Relaxed structures: Nb(110) on HfO2(100) (polar orthorhombic hafnia structure)

The metal film is strained to fit the substrate, and the learned potential PET-MAD placed it. DFT then relaxed the substrate's upper half and the film's two nearest planes, with the rest of the film rigid.

The substrate's slab alone (24 Hf and 48 O atoms), relaxed in r2SCAN+rVV10:
72
Lattice="5.0179 5.0449 0 -10.0359 5.0449 0 0 0 29.7768" pbc="T T F"
O 0.029 1.264 5.5
O -4.989 6.309 5.5
O 0.029 6.309 5.5
O -7.564 3.974 5.725
O -2.546 3.974 5.725
O 2.472 3.974 5.725
Hf -3.812 2.541 6.446
Hf 1.206 2.541 6.446
Hf -3.812 7.586 6.446
Hf -6.225 5.145 6.627
Hf -1.207 5.145 6.627
Hf 3.811 5.145 6.627
O -2.273 1.667 7.285
O -7.291 6.712 7.285
O -2.273 6.712 7.285
O -4.897 3.818 7.59
O 0.121 3.818 7.59
O -4.897 8.863 7.59
O 0.131 1.307 8.073
O -4.887 6.352 8.073
O 0.131 6.352 8.073
O -7.247 4.288 8.456
O -2.229 4.288 8.456
O 2.789 4.288 8.456
Hf -1.204 2.564 9.026
Hf -6.222 7.609 9.026
Hf -1.204 7.609 9.026
Hf -8.882 5.08 9.335
Hf -3.864 5.08 9.335
Hf 1.154 5.08 9.335
O -2.871 1.829 9.875
O -7.889 6.874 9.875
O -2.871 6.874 9.875
O -5.222 3.781 10.414
O -0.204 3.781 10.414
O -5.222 8.826 10.414
O -0.204 1.258 10.576
O -5.222 6.303 10.576
O -0.204 6.303 10.576
O -7.874 4.322 11.085
O -2.856 4.322 11.085
O 2.162 4.322 11.085
Hf -3.862 2.553 11.652
Hf 1.156 2.553 11.652
Hf -3.862 7.598 11.652
Hf -6.224 5.077 11.956
Hf -1.206 5.077 11.956
Hf 3.812 5.077 11.956
O -2.235 1.749 12.531
O -7.253 6.793 12.531
O -2.235 6.794 12.531
O -4.885 3.827 12.91
O 0.133 3.827 12.91
O -4.885 8.872 12.91
O 0.118 1.291 13.398
O -4.899 6.336 13.398
O 0.119 6.336 13.398
O -7.295 4.177 13.69
O -2.277 4.177 13.69
O 2.741 4.177 13.69
Hf -1.208 2.615 14.357
Hf -6.226 7.66 14.357
Hf -1.208 7.66 14.357
Hf -8.83 5.057 14.536
Hf -3.812 5.057 14.536
Hf 1.206 5.057 14.536
O -2.543 1.442 15.259
O -7.561 6.487 15.259
O -2.543 6.487 15.259
O -4.991 3.782 15.482
O 0.027 3.782 15.482
O -4.991 8.827 15.482

The strained film alone (40 Nb atoms), relaxed in r2SCAN+rVV10:
40
Lattice="5.0179 5.0449 0 -10.0359 5.0449 0 0 0 29.7768" pbc="T T F"
Nb -0.825 1.149 17.797
Nb -5.843 3.672 17.797
Nb -2.832 3.672 17.797
Nb 0.179 3.672 17.797
Nb 3.19 3.672 17.797
Nb -7.85 6.194 17.797
Nb -4.839 6.194 17.797
Nb -1.828 6.194 17.797
Nb 1.183 6.194 17.797
Nb -3.835 8.717 17.797
Nb -1.828 2.413 20.065
Nb 1.182 2.413 20.065
Nb -6.846 4.935 20.065
Nb -3.836 4.935 20.065
Nb -0.825 4.935 20.065
Nb 2.186 4.935 20.065
Nb -5.843 7.458 20.065
Nb -2.832 7.458 20.065
Nb 0.179 7.458 20.065
Nb -4.839 9.98 20.065
Nb -0.825 1.15 22.441
Nb -5.843 3.673 22.441
Nb -2.832 3.673 22.441
Nb 0.178 3.673 22.441
Nb 3.189 3.673 22.441
Nb -7.85 6.195 22.441
Nb -4.84 6.195 22.441
Nb -1.829 6.195 22.441
Nb 1.182 6.195 22.441
Nb -3.836 8.718 22.441
Nb -1.829 2.412 24.771
Nb 1.182 2.412 24.771
Nb -6.847 4.934 24.771
Nb -3.836 4.934 24.771
Nb -0.825 4.934 24.771
Nb 2.186 4.934 24.771
Nb -5.843 7.457 24.771
Nb -2.832 7.457 24.771
Nb 0.178 7.457 24.771
Nb -4.84 9.979 24.771
